Relaxed structures: P-3m1 Ta2C(0001) on F-43m YPtSb(110)

11 cells of Ta2C(0001) on 3 of YPtSb(110), with [5-4-10] along [1-1-2]; the film is strained by +3.1% and −3.3% in the plane and +0.3% along its normal. The learned potential PET-MAD placed the film on the substrate, for up to three pairs of terminations. DFT then relaxed up to 6 Å on each side of the interface, with the rest of the substrate held and the rest of the film rigid, and the same atoms of each slab alone.

The interface (33 C, 30 Pt, 30 Sb, 66 Ta and 30 Y atoms), relaxed in r2SCAN+rVV10:
189
Lattice="4.6425 6.5655 0 -9.285 6.5655 0 0 0 50.4" pbc="T T F"
Sb -6.965 6.561 7.265
Sb -2.322 6.561 7.265
Sb 2.32 6.561 7.265
Y -2.319 3.272 7.366
Y -6.962 9.838 7.366
Y -2.319 9.838 7.366
Pt -4.64 4.957 7.561
Pt 0.002 4.957 7.561
Pt -4.64 11.523 7.561
Y 0 0.022 9.69
Pt -2.324 1.679 9.67
Sb -0.001 3.266 9.695
Y -4.642 6.588 9.69
Y 0 6.588 9.69
Pt -6.966 8.244 9.67
Pt -2.324 8.244 9.67
Sb -4.643 9.832 9.695
Sb -0.001 9.832 9.695
Y -2.321 3.283 12.007
Y 2.321 3.283 12.007
Pt -4.643 4.924 12.007
Pt 0 4.924 12.007
Sb -6.964 6.566 12.007
Sb -2.321 6.566 12.007
Sb 2.321 6.565 12.007
Y -2.321 9.848 12.007
Pt -4.643 11.49 12.007
Y 0 0 14.329
Pt -2.321 1.641 14.329
Sb -4.643 3.283 14.329
Sb 0 3.283 14.329
Y -4.643 6.566 14.329
Y 0 6.566 14.329
Pt -6.964 8.207 14.329
Pt -2.321 8.207 14.329
Sb -4.643 9.848 14.329
Y -2.321 3.283 16.65
Y 2.321 3.283 16.65
Pt -4.643 4.924 16.65
Pt 0 4.924 16.65
Sb -6.964 6.566 16.65
Sb -2.321 6.566 16.65
Sb 2.321 6.565 16.65
Y -2.321 9.848 16.65
Pt -4.643 11.49 16.65
Y 0 0 18.971
Pt -2.321 1.641 18.971
Sb -4.643 3.283 18.971
Sb 0 3.283 18.971
Y -4.643 6.566 18.971
Y 0 6.566 18.971
Pt -6.964 8.207 18.971
Pt -2.321 8.207 18.971
Sb -4.643 9.848 18.971
Y -2.321 3.283 21.293
Y 2.321 3.283 21.293
Pt -4.643 4.924 21.293
Pt 0 4.924 21.293
Sb -6.964 6.566 21.293
Sb -2.321 6.566 21.293
Sb 2.321 6.565 21.293
Y -2.321 9.848 21.293
Pt -4.643 11.49 21.293
Y 0 0 23.614
Pt -2.321 1.641 23.614
Sb -4.643 3.283 23.614
Sb 0 3.283 23.614
Y -4.643 6.566 23.614
Y 0 6.566 23.614
Pt -6.964 8.207 23.614
Pt -2.321 8.207 23.614
Sb -4.643 9.848 23.614
Pt -4.641 4.89 25.848
Pt 0.019 4.905 25.87
Sb -2.293 6.584 25.948
Sb 2.339 6.58 25.855
Pt -4.623 11.457 25.887
Y -2.307 3.297 25.971
Sb -6.979 6.605 25.96
Y -6.937 9.817 26.025
Y -2.322 9.825 25.971
Y -0.141 0.185 28.114
Y -4.635 6.543 28.147
Y 0.151 6.732 28.087
Sb -4.711 3.439 28.329
Sb -4.59 9.95 28.311
Sb 0.047 3.6 28.384
Pt -2.294 8.173 28.485
Pt -2.311 2.017 28.577
Pt -6.936 8.228 28.553
Ta -2.085 3.525 30.725
Ta -2.886 9.513 30.738
Ta -5.886 10.701 30.707
Ta 0.891 2.282 30.815
Ta -4.987 4.751 30.804
Ta 0.451 5.246 30.819
Ta -7.935 5.939 30.816
Ta -2.457 6.505 30.773
Ta 2.965 7.049 30.828
Ta 0.053 8.291 30.776
Ta -5.447 7.725 30.851
C -0.277 3.688 32.043
C -3.202 4.91 32.036
C -0.663 6.685 32.029
C -3.589 7.91 32.01
C 1.864 8.49 32.025
C -6.585 9.101 32.036
C -1.086 9.689 32.007
C -4.064 10.889 31.99
C 0.165 0.711 32.06
C 2.26 5.48 32.053
C -6.136 6.127 32.052
Ta -0.977 2.104 33.274
Ta -3.923 3.305 33.26
Ta 1.561 3.896 33.28
Ta -1.396 5.097 33.277
Ta -4.319 6.309 33.285
Ta 1.142 6.884 33.28
Ta -7.288 7.488 33.303
Ta -1.8 8.09 33.261
Ta -4.749 9.295 33.264
Ta -2.224 11.073 33.255
Ta -5.187 12.242 33.271
Ta 0.807 2.269 35.711
Ta -2.147 3.462 35.711
Ta -5.102 4.656 35.711
Ta 0.385 5.253 35.711
Ta -8.056 5.85 35.711
Ta -2.57 6.447 35.711
Ta 2.917 7.043 35.711
Ta -5.524 7.64 35.711
Ta -0.037 8.237 35.711
Ta -2.992 9.431 35.711
Ta -5.946 10.625 35.711
C 0.103 0.676 36.968
C -0.319 3.661 36.968
C -3.273 4.854 36.968
C 2.213 5.451 36.968
C -6.228 6.048 36.968
C -0.741 6.645 36.968
C -3.696 7.839 36.968
C 1.791 8.436 36.968
C -6.65 9.032 36.968
C -1.163 9.629 36.968
C -4.118 10.823 36.968
Ta -1.022 2.068 38.226
Ta -3.976 3.262 38.226
Ta 1.51 3.859 38.226
Ta -1.444 5.053 38.226
Ta -4.398 6.246 38.226
Ta 1.088 6.843 38.226
Ta -7.352 7.44 38.226
Ta -1.866 8.037 38.226
Ta -4.82 9.231 38.226
Ta -2.288 11.021 38.226
Ta -5.242 12.215 38.226
Ta 0.775 2.223 40.64
Ta -2.18 3.417 40.64
Ta -5.134 4.611 40.64
Ta 0.352 5.208 40.64
Ta -8.088 5.804 40.64
Ta -2.602 6.401 40.64
Ta 2.885 6.998 40.64
Ta -5.556 7.595 40.64
Ta -0.07 8.192 40.64
Ta -3.024 9.386 40.64
Ta -5.978 10.579 40.64
C 0.067 0.629 41.892
C -0.355 3.613 41.892
C -3.31 4.807 41.892
C 2.177 5.404 41.892
C -6.264 6.001 41.892
C -0.777 6.598 41.892
C -3.732 7.791 41.892
C 1.755 8.388 41.892
C -6.686 8.985 41.892
C -1.2 9.582 41.892
C -4.154 10.776 41.892
Ta -1.053 2.023 43.162
Ta -4.008 3.217 43.162
Ta 1.479 3.814 43.162
Ta -1.475 5.007 43.162
Ta -4.43 6.201 43.162
Ta 1.057 6.798 43.162
Ta -7.384 7.395 43.162
Ta -1.897 7.992 43.162
Ta -4.852 9.185 43.162
Ta -2.32 10.976 43.162
Ta -5.274 12.17 43.162

The strained slab of P-3m1 Ta2C(0001) alone (33 C and 66 Ta atoms), relaxed in r2SCAN+rVV10:
99
Lattice="4.6425 6.5655 0 -9.285 6.5655 0 0 0 25.6" pbc="T T F"
Ta 0.965 2.419 6.635
Ta -1.989 3.612 6.635
Ta -4.944 4.806 6.635
Ta 0.543 5.403 6.635
Ta -7.898 6 6.635
Ta -2.411 6.597 6.635
Ta 3.075 7.194 6.635
Ta -5.366 7.791 6.635
Ta 0.121 8.387 6.635
Ta -2.833 9.581 6.635
Ta -5.788 10.775 6.635
C 0.261 0.822 7.856
C -2.693 2.015 7.856
C -0.161 3.806 7.856
C -3.115 5 7.856
C 2.371 5.596 7.856
C -6.07 6.193 7.856
C -0.583 6.79 7.856
C -3.538 7.984 7.856
C -6.492 9.178 7.856
C -1.005 9.775 7.856
C -3.96 10.968 7.856
Ta -0.87 2.205 9.102
Ta -3.825 3.399 9.102
Ta 1.662 3.996 9.102
Ta -1.293 5.189 9.102
Ta -4.247 6.383 9.102
Ta 1.24 6.98 9.102
Ta -7.201 7.577 9.102
Ta -1.715 8.174 9.102
Ta -4.669 9.367 9.102
Ta -2.137 11.158 9.102
Ta -5.091 12.352 9.102
Ta 0.881 2.339 11.543
Ta -2.073 3.533 11.543
Ta -5.027 4.727 11.543
Ta 0.459 5.324 11.543
Ta -7.982 5.92 11.543
Ta -2.495 6.517 11.543
Ta 2.992 7.114 11.543
Ta -5.449 7.711 11.543
Ta 0.037 8.308 11.543
Ta -2.917 9.502 11.543
Ta -5.871 10.695 11.543
C 0.178 0.747 12.8
C -0.245 3.731 12.8
C -3.199 4.925 12.8
C 2.288 5.522 12.8
C -6.153 6.119 12.8
C -0.667 6.716 12.8
C -3.621 7.909 12.8
C 1.866 8.506 12.8
C -6.575 9.103 12.8
C -1.089 9.7 12.8
C -4.043 10.894 12.8
Ta -0.947 2.139 14.058
Ta -3.901 3.333 14.058
Ta 1.585 3.93 14.058
Ta -1.369 5.123 14.058
Ta -4.324 6.317 14.058
Ta 1.163 6.914 14.058
Ta -7.278 7.511 14.058
Ta -1.791 8.108 14.058
Ta -4.746 9.302 14.058
Ta -2.213 11.092 14.058
Ta -5.168 12.286 14.058
Ta 0.849 2.294 16.472
Ta -2.105 3.488 16.472
Ta -5.06 4.681 16.472
Ta 0.427 5.278 16.472
Ta -8.014 5.875 16.472
Ta -2.527 6.472 16.472
Ta 2.959 7.069 16.472
Ta -5.482 7.666 16.472
Ta 0.005 8.263 16.472
Ta -2.949 9.456 16.472
Ta -5.904 10.65 16.472
C 0.141 0.7 17.724
C -0.281 3.684 17.724
C -3.235 4.878 17.724
C 2.251 5.475 17.724
C -6.19 6.071 17.724
C -0.703 6.668 17.724
C -3.657 7.862 17.724
C 1.829 8.459 17.724
C -6.612 9.056 17.724
C -1.125 9.653 17.724
C -4.079 10.846 17.724
Ta -0.979 2.094 18.993
Ta -3.933 3.288 18.993
Ta 1.554 3.884 18.993
Ta -1.401 5.078 18.993
Ta -4.355 6.272 18.993
Ta 1.131 6.869 18.993
Ta -7.309 7.466 18.993
Ta -1.823 8.062 18.993
Ta -4.777 9.256 18.993
Ta -2.245 11.047 18.993
Ta -5.199 12.241 18.993
